Relaxed surfaces of RhPt2 (Immm)

Miller indices refer to the conventional cell with roughly a = 2.7 Å, b = 3.9 Å, c = 8.2 Å. A slab's termination, or an adsorbate's site, needn't be the most stable one. Unless it was free, the lattice is the bulk crystal's, which may come from another functional.

A (013) slab (10 Pt and 5 Rh atoms, net moment 9.9 μB), relaxed in r2SCAN+rVV10:
15
Lattice="2.7462 0 0 1.3731 7.1614 0 0 0 23.3574" pbc="T T F"
Pt 2.746 1.603 7.184
Pt 1.373 4.009 7.169
Rh 2.746 6.38 7.225
Pt 2.746 0.03 9.429
Rh 1.373 2.404 9.425
Pt 2.746 4.779 9.451
Pt 1.373 0.819 11.693
Pt 2.746 3.207 11.664
Rh 1.373 5.593 11.679
Rh 2.746 1.621 13.932
Pt 1.373 3.996 13.929
Pt 2.746 6.408 13.906
Rh 2.746 4.807 16.132
Pt 2.746 0.017 16.188
Pt 1.373 2.422 16.173

A (110) slab (10 Pt and 5 Rh atoms, net moment 9.5 μB), relaxed in r2SCAN+rVV10:
15
Lattice="4.7713 0 0 -2.3856 4.127 0 0 0 23.3228" pbc="T T F"
Rh 4.759 0 7.215
Pt 2.391 1.368 7.166
Pt 0.005 2.759 7.166
Rh 3.185 0 9.391
Pt 0.804 1.367 9.434
Pt -1.582 2.76 9.434
Rh 1.61 0 11.661
Pt -0.776 1.352 11.661
Pt 1.61 2.775 11.661
Rh 0.035 0 13.932
Pt 2.416 1.367 13.889
Pt 0.03 2.76 13.889
Rh 3.232 0 16.107
Pt 0.83 1.368 16.157
Pt -1.556 2.759 16.157

A (015) slab (28 Pt and 14 Rh atoms, net moment 25.9 μB), relaxed in r2SCAN+rVV10:
42
Lattice="2.7462 0 0 0 21.183 0 0 0 24.9823" pbc="T T F"
Rh 0 21.013 7.292
Pt 1.373 18.772 7.691
Pt 0 8.137 7.814
Pt 1.373 5.851 8.209
Pt 0 16.471 8.207
Rh 0 3.633 8.722
Rh 1.373 14.19 8.743
Pt 1.373 1.325 9.034
Pt 0 11.921 9.16
Pt 1.373 9.606 9.644
Pt 0 20.123 9.758
Rh 1.373 17.767 10.227
Rh 0 7.201 10.255
Pt 1.373 4.843 10.743
Pt 0 15.445 10.724
Pt 0 2.481 11.195
Pt 1.373 13.089 11.269
Rh 1.373 0.192 11.737
Rh 0 10.776 11.719
Pt 1.373 8.46 12.221
Pt 0 19.039 12.221
Pt 0 6.102 12.762
Pt 1.373 16.706 12.762
Rh 0 14.37 13.246
Rh 1.373 3.786 13.264
Pt 0 1.473 13.713
Pt 1.373 12.081 13.787
Pt 0 9.719 14.239
Pt 1.373 20.301 14.258
Rh 1.373 7.361 14.727
Rh 0 17.978 14.755
Pt 1.373 15.622 15.225
Pt 0 4.956 15.338
Pt 1.373 2.641 15.822
Pt 0 13.237 15.948
Rh 0 0.372 16.24
Rh 1.373 10.929 16.261
Pt 0 8.711 16.773
Pt 1.373 19.274 16.776
Pt 1.373 6.426 17.168
Pt 0 16.973 17.292
Rh 1.373 14.732 17.691

A (012) slab (32 Pt and 16 Rh atoms, net moment 29.2 μB), relaxed in r2SCAN+rVV10:
48
Lattice="2.7462 0 0 0 22.7177 0 0 0 25.681" pbc="T T F"
Rh 0 0.158 7.341
Pt 1.373 2.422 7.712
Pt 1.373 13.835 7.797
Pt 0 4.742 8.138
Pt 0 16.141 8.103
Rh 1.373 7.03 8.645
Rh 1.373 18.382 8.587
Pt 0 20.697 8.899
Pt 0 9.351 9.059
Pt 1.373 11.686 9.421
Pt 1.373 0.346 9.587
Rh 0 2.702 10.073
Rh 0 13.996 10.052
Pt 1.373 5.014 10.529
Pt 1.373 16.367 10.498
Pt 0 18.757 10.889
Pt 0 7.384 10.959
Rh 1.373 9.726 11.415
Rh 1.373 21.061 11.366
Pt 0 0.688 11.948
Pt 0 12.023 11.908
Pt 1.373 3.038 12.416
Pt 1.373 14.378 12.358
Rh 0 16.709 12.826
Rh 0 5.372 12.855
Pt 1.373 7.703 13.323
Pt 1.373 19.043 13.265
Pt 0 21.393 13.733
Pt 0 10.058 13.773
Rh 1.373 1.02 14.315
Rh 1.373 12.355 14.266
Pt 0 14.697 14.722
Pt 0 3.324 14.792
Pt 1.373 5.713 15.183
Pt 1.373 17.067 15.152
Rh 0 8.085 15.629
Rh 0 19.379 15.607
Pt 1.373 21.735 16.094
Pt 1.373 10.395 16.26
Pt 0 12.73 16.622
Pt 0 1.383 16.782
Rh 1.373 15.05 17.036
Rh 1.373 3.699 17.094
Pt 0 17.339 17.543
Pt 0 5.939 17.578
Pt 1.373 8.245 17.884
Pt 1.373 19.659 17.969
Rh 0 21.922 18.34
